Relaxed crystal structures

HfNiSb (F-43m), relaxed in r2SCAN:
{"group": "F-43m", "cell": {"a": 6.074}, "sites": [["Hf", "4a", 0, 0, 0], ["Ni", "4c", 0.25, 0.25, 0.25], ["Sb", "4b", 0.5, 0.5, 0.5]]}

Hf6SbTe (C2), relaxed in r2SCAN:
{"group": "I2", "cell": {"a": 11.21, "b": 5.647, "c": 11.17, "beta": 90.03}, "sites": [["Hf", "4c", 0.1458, 0.2245, 0.0215], ["Hf", "4c", 0.9787, 0.7774, 0.1447], ["Hf", "4c", 0.6055, 0.0461, 0.0816], ["Hf", "4c", 0.9168, 0.9538, 0.6045], ["Hf", "4c", 0.7155, 0.4872, 0.1868], ["Hf", "4c", 0.8142, 0.5104, 0.7155], ["Sb", "4c", 0.2097, 0.7238, 0.0319], ["Te", "4c", 0.967, 0.2777, 0.2105]]}

Hf2Ni2AlSb (R3m), relaxed in r2SCAN:
{"group": "R3m", "cell": {"a": 4.22, "c": 20.828}, "sites": [["Hf", "3a", 0, 0, 0], ["Hf", "3a", 0, 0, 0.5108], ["Ni", "3a", 0, 0, 0.1321], ["Ni", "3a", 0, 0, 0.6287], ["Al", "3a", 0, 0, 0.2556], ["Sb", "3a", 0, 0, 0.7546]]}

Hf5Ni5Al3Sb2 (C2), relaxed in r2SCAN:
{"group": "I2", "cell": {"a": 9.431, "b": 5.975, "c": 9.458, "beta": 89.79}, "sites": [["Hf", "2a", 0, 0.5, 0], ["Hf", "4c", 0.3954, 0.5043, 0.7912], ["Hf", "4c", 0.1971, 0.5039, 0.4074], ["Ni", "4c", 0.0979, 0.2537, 0.1982], ["Ni", "4c", 0.3005, 0.2555, 0.6016], ["Ni", "2b", 0.5, 0.2497, 0], ["Al", "2a", 0, 0.0022, 0], ["Al", "4c", 0.4028, 0.0048, 0.7983], ["Sb", "4c", 0.1982, 0.0043, 0.3987]]}

Hf2Ni2AlSb (P-4m2), relaxed in r2SCAN:
{"group": "P-4m2", "cell": {"a": 4.24, "c": 11.949}, "sites": [["Hf", "2g", 0, 0.5, 0.8812], ["Hf", "2g", 0, 0.5, 0.3663], ["Ni", "1a", 0, 0, 0], ["Ni", "2f", 0.5, 0.5, 0.2498], ["Ni", "1d", 0, 0, 0.5], ["Al", "2g", 0, 0.5, 0.123], ["Sb", "2g", 0, 0.5, 0.6256]]}

Hf5Tc2Ni3Sb5 (C2), relaxed in r2SCAN:
{"group": "I2", "cell": {"a": 9.78, "b": 6.198, "c": 9.774, "beta": 89.81}, "sites": [["Hf", "4c", 0.0949, 0.7498, 0.1991], ["Hf", "4c", 0.3021, 0.75, 0.6027], ["Hf", "2b", 0.5, 0.7586, 0], ["Sb", "4c", 0.0987, 0.2495, 0.2002], ["Sb", "4c", 0.3006, 0.2548, 0.6005], ["Sb", "2b", 0.5, 0.2464, 0], ["Ni", "2a", 0, 0.0046, 0], ["Ni", "4c", 0.3964, 0.0016, 0.7988], ["Tc", "4c", 0.2012, -0.0003, 0.403]]}

Hf3TcNi2Sb3 (I-4m2), relaxed in r2SCAN:
{"group": "I-4m2", "cell": {"a": 4.366, "c": 18.513}, "sites": [["Tc", "2a", 0, 0, 0], ["Ni", "4e", 0, 0, 0.3273], ["Sb", "4f", 0, 0.5, 0.0842], ["Sb", "2d", 0, 0.5, 0.75], ["Hf", "4f", 0, 0.5, 0.9134], ["Hf", "2c", 0, 0.5, 0.25]]}

Hf3TcNi2Sb3 (P3m1), relaxed in r2SCAN:
{"group": "P3m1", "cell": {"a": 4.376, "c": 10.654}, "sites": [["Tc", "1a", 0, 0, 0], ["Ni", "1c", "2/3", "1/3", 0.3452], ["Ni", "1b", "1/3", "2/3", 0.661], ["Sb", "1a", 0, 0, 0.2524], ["Sb", "1c", "2/3", "1/3", 0.5863], ["Sb", "1b", "1/3", "2/3", 0.9161], ["Hf", "1a", 0, 0, 0.7511], ["Hf", "1c", "2/3", "1/3", 0.0889], ["Hf", "1b", "1/3", "2/3", 0.4172]]}

Hf2TcCuSb2 (P-4m2), relaxed in PBE:
{"group": "P-4m2", "cell": {"a": 4.456, "c": 6.322}, "sites": [["Tc", "1a", 0, 0, 0], ["Cu", "1c", 0.5, 0.5, 0.5], ["Sb", "2g", 0, 0.5, 0.2443], ["Hf", "2g", 0, 0.5, 0.748]]}

Hf3TcNi2Sb3 (Imm2), relaxed in r2SCAN:
{"group": "Imm2", "cell": {"a": 4.368, "b": 13.053, "c": 6.175}, "sites": [["Tc", "2a", 0, 0, 0], ["Ni", "4d", 0, 0.3315, -0.0038], ["Sb", "2b", 0, 0.5, 0.7495], ["Sb", "4d", 0, 0.1675, 0.7462], ["Hf", "2b", 0, 0.5, 0.2411], ["Hf", "4d", 0, 0.168, 0.2504]]}
